Relaxed structures from a DFT study of N on O's site in amorphous In-Ga oxide (In:Ga = 3:1)

They can include metastable forms and reference structures, such as a clean host or a free molecule. Learned potentials proposed many of the starting structures, and made any amorphous part.

A periodic cell (Ga18In54NO107, charge -1), relaxed in HSE06:
180
Lattice="13.2457 0 0 0 13.2457 0 0 0 13.2457" pbc="T T T"
O 9.996 4.944 0.095
Ga 2.323 5.286 0.108
In 3.64 8.266 0.07
Ga 7.224 8.486 0.346
O 1.854 11.525 0.3
O 7.065 0.745 0.42
In 13.011 11.499 0.358
O 3.675 0.344 0.567
In 12.046 4.981 0.595
In 12.782 1.703 0.659
O 11.5 10.068 0.718
In 9.223 0.4 0.837
O 3.342 3.554 1.022
N 6.458 3.742 1.044
O 3.635 6.25 1.04
In 8.073 5.183 1.086
O 11.691 13.232 1.127
O 0.988 5.21 1.461
In 5.446 13.103 1.625
O 1.289 1.308 1.674
O 9.1 2.309 1.698
In 12.256 8.22 1.71
In 9.391 10.141 1.8
O 1.041 8.536 1.935
O 12.22 3.343 1.977
O 3.929 8.891 2.007
O 8.641 12.075 1.981
In 2.158 12.633 2.02
In 4.941 4.938 2.136
O 7.444 9.076 2.055
Ga 7.277 2.453 2.194
O 11.832 6.215 2.303
O 0.277 11.591 2.511
In 2.867 2.365 2.649
O 6.683 6.145 2.579
In 2.103 6.896 2.622
O 10.36 8.421 2.753
O 9.386 4.959 2.927
O 5.641 11.578 3.015
O 6.59 0.933 3.081
Ga 0.199 4.405 3.129
Ga 4.448 10.198 3.121
In 11.843 12.709 3.236
O 3.476 0.509 3.29
In 10.418 2.982 3.284
Ga 10.331 6.538 3.389
O 10.654 11.023 3.478
O 2.9 11.183 3.555
O 4.379 3.416 3.657
O 3.67 5.963 3.678
In 1.098 9.962 3.681
O 10.469 0.921 3.827
In 7.53 12.176 3.756
O 7.189 3.33 3.889
In 7.002 8.347 3.897
O 1.591 3.286 3.955
O 0.882 5.871 4.064
O 12.648 8.705 4.103
In 7.644 5.282 4.254
Ga 11.004 9.455 4.291
O 12.335 3.57 4.429
O 8.714 7.166 4.351
O 7.826 10.213 4.559
O 5.101 9.301 4.664
O 13.004 0.269 4.775
In 5.645 2.211 4.798
O 2.122 8.431 4.773
In 3.989 7.461 5.109
In 3.38 12.713 5.114
In 2.999 4.418 5.156
O 11.134 6.329 5.157
O 9.811 3.164 5.333
O 6.072 6.863 5.258
In 0.462 2.123 5.393
O 5.288 0.266 5.546
In 0.044 7.075 5.456
O 8.431 12.752 5.62
O 0.854 10.865 5.65
In 10.379 0.883 5.908
O 10.276 9.227 5.922
In 11.468 4.33 6.092
O 2.042 0.714 6.189
O 8.154 5.407 6.348
O 2.848 6.1 6.322
In 9.547 7.268 6.292
O 4.34 3.232 6.382
In 8.673 10.621 6.365
O 6.794 2.418 6.645
O 3.441 11.228 6.641
In 0.136 12.524 6.587
O 1.595 3.403 6.734
In 1.972 9.498 6.745
O 12.087 2.055 6.819
In 5.165 10.046 6.775
In 6.876 0.213 6.856
O 11.265 12.376 6.858
Ga 6.768 6.523 6.95
O 0.299 8.322 7.049
In 8.655 3.386 7.085
O 12.935 5.536 7.112
O 3.896 8.435 7.101
O 6.758 11.172 7.308
O 7.735 8.041 7.361
In 3.027 2.011 7.629
O 9.383 1.474 7.674
Ga 5.774 3.663 7.745
O 5.482 5.564 7.809
O 10.457 4.26 7.9
Ga 0.945 4.511 8.058
In 3.639 6.536 8.161
O 10.401 7.388 8.213
O 9.393 10.385 8.282
In 12.089 8.617 8.422
O 4.09 0.432 8.503
Ga 10.744 11.613 8.463
O 0.949 12.526 8.528
In 11.22 2.286 8.731
O 7.452 3.948 8.714
In 3.066 11.935 8.681
O 6.848 0.204 8.867
O 4.775 2.838 9.021
O 4.698 10.478 9.037
O 12.175 10.553 8.989
O 2.376 5.157 9.051
In 11.509 5.655 9.096
O 2.083 9.846 9.053
O 12.848 3.967 9.297
In 8.706 8.421 9.258
O 1.978 2.353 9.496
In 6.497 11.432 9.543
O 10.21 12.922 9.612
O 12.765 7.187 9.735
In 8.507 0.926 9.943
Ga 5.166 1.136 9.945
O 4.274 7.569 9.869
Ga 3.64 9.281 10.014
O 9.632 2.655 10.095
Ga 8.265 4.828 10.083
O 7.637 6.649 10.07
O 12.24 1.284 10.228
In 0.972 0.66 10.259
O 7.523 9.775 10.322
In 0.585 10.9 10.267
In 3.465 3.86 10.35
O 10.028 5.356 10.525
O 2.276 12.236 10.697
O 5.104 12.666 10.838
O 10.056 8.531 10.959
O 6.739 1.524 11.068
In 5.834 6.768 11.056
In 0.198 3.511 11.226
O 7.842 12.266 11.175
Ga 11.164 13.063 11.202
O 5.082 4.884 11.306
O 4.295 2.173 11.492
Ga 8.693 10.635 11.512
O 13.112 9.491 11.628
O 10.455 11.155 11.642
O 12.841 12.343 11.63
In 0.225 7.358 11.666
O 7.949 4.115 11.771
O 3.456 9.723 11.774
O 2.131 4.09 11.958
O 12.872 5.394 11.997
In 9.873 3.18 12.07
In 9.88 6.74 12.083
Ga 11.275 9.495 12.092
O 9.941 0.891 12.218
O 0.939 1.667 12.176
Ga 6.466 13.036 12.165
In 6.111 3.212 12.251
In 3.604 11.796 12.328
O 2.066 7.045 12.496
O 11.88 3.039 12.597
O 5.679 8.029 12.689
In 2.816 2.045 12.924
O 11.643 7.647 12.941
O 8.512 9.77 13.113
O 8.162 6.936 13.219
O 5.522 11.75 13.237
